Relaxed crystal structures

LaInSe3 (P4mm), relaxed in r2SCAN+rVV10:
{"group": "P4mm", "cell": {"a": 3.956, "c": 8.254}, "sites": [["La", "1a", 0, 0, 0], ["In", "1b", 0.5, 0.5, 0.4835], ["Se", "1a", 0, 0, 0.4288], ["Se", "1b", 0.5, 0.5, 0.1605], ["Se", "1b", 0.5, 0.5, 0.7988]]}

LaInSe3 (Pnma), relaxed in r2SCAN+rVV10:
{"group": "Pnma", "cell": {"a": 8.361, "b": 4.18, "c": 14.248}, "sites": [["La", "4c", 0.402, 0.25, 0.8303], ["In", "4c", 0.1619, 0.25, 0.058], ["Se", "4c", 0.3206, 0.25, 0.2175], ["Se", "4c", 0.1474, 0.25, 0.4901], ["Se", "4c", 0.0253, 0.25, 0.8824]]}

LaInSe3 (Cmcm), relaxed in r2SCAN+rVV10:
{"group": "Cmcm", "cell": {"a": 4.094, "b": 12.98, "c": 9.702}, "sites": [["La", "4c", 0, 0.7537, 0.25], ["In", "4a", 0, 0, 0], ["Se", "4c", 0, 0.0827, 0.25], ["Se", "8f", 0, 0.356, 0.0507]]}

LaInSe3 (Pnma), relaxed in r2SCAN+rVV10:
{"group": "Pnma", "cell": {"a": 7.714, "b": 9.959, "c": 6.871}, "sites": [["La", "4c", 0.1119, 0.25, 0.9523], ["In", "4b", 0, 0, 0.5], ["Se", "4c", 0.4602, 0.25, 0.1436], ["Se", "8d", 0.3228, 0.0599, 0.6702]]}

LaInSe3 (Pnma), relaxed in r2SCAN+rVV10:
{"group": "Pnma", "cell": {"a": 23.427, "b": 4.042, "c": 11.864}, "sites": [["La", "4c", 0.9438, 0.75, 0.3342], ["La", "4c", 0.128, 0.75, 0.3094], ["In", "4c", 0.0709, 0.25, 0.9847], ["In", "4c", 0.2438, 0.75, 0.5107], ["Se", "4c", 0.0329, 0.75, 0.127], ["Se", "4c", 0.1048, 0.75, 0.8438], ["Se", "4c", 0.1634, 0.25, 0.1212], ["Se", "4c", 0.0396, 0.25, 0.3901], ["Se", "4c", 0.138, 0.75, 0.5654], ["Se", "4c", 0.2352, 0.25, 0.3672]]}

LaInSe3 (C2/m), relaxed in r2SCAN+rVV10:
{"group": "C2/m", "cell": {"a": 23.32, "b": 4.061, "c": 12.319, "beta": 93.32}, "sites": [["La", "4i", 0.6832, 0, 0.3632], ["La", "4i", 0.8593, 0, 0.2718], ["In", "4i", 0.1792, 0, 0.0236], ["In", "4i", 0.0321, 0, 0.3243], ["Se", "4i", 0.7404, 0, 0.1323], ["Se", "4i", 0.3799, 0, 0.0886], ["Se", "4i", 0.1199, 0, 0.206], ["Se", "4i", 0.2821, 0, 0.3789], ["Se", "4i", 0.1122, 0, 0.4798], ["Se", "4i", 0.4644, 0, 0.3475]]}

LaInSe3 (Pnma), relaxed in r2SCAN+rVV10:
{"group": "Pnma", "cell": {"a": 12.404, "b": 4.165, "c": 10.205}, "sites": [["La", "4c", 0.3058, 0.25, 0.5091], ["In", "4c", 1.003, 0.25, 0.3099], ["Se", "4c", 0.0505, 0.25, 0.8596], ["Se", "4c", 0.8795, 0.25, 0.5118], ["Se", "4c", 0.1981, 0.25, 0.2242]]}

LaInSe3 (P21/m), relaxed in r2SCAN+rVV10:
{"group": "P2_1/m", "cell": {"a": 11.631, "b": 4.188, "c": 16.119, "beta": 102.28}, "sites": [["La", "2e", 0.0097, 0.25, 0.3489], ["La", "2e", 0.32, 0.25, 0.0567], ["La", "2e", 0.4063, 0.25, 0.3422], ["In", "2e", 0.3546, 0.25, 0.8151], ["In", "2e", 0.7356, 0.25, 0.454], ["In", "2e", 0.9663, 0.25, 0.882], ["Se", "2e", 0.1049, 0.25, 0.5483], ["Se", "2e", 0.111, 0.25, 0.7792], ["Se", "2e", 0.1585, 0.25, 0.1965], ["Se", "2e", 0.4259, 0.25, 0.5465], ["Se", "2e", 0.5898, 0.25, 0.8063], ["Se", "2e", 0.5945, 0.25, 0.0653], ["Se", "2e", 0.6557, 0.25, 0.2899], ["Se", "2e", 0.7827, 0.25, 0.6213], ["Se", "2e", 0.8707, 0.25, 0.0137]]}
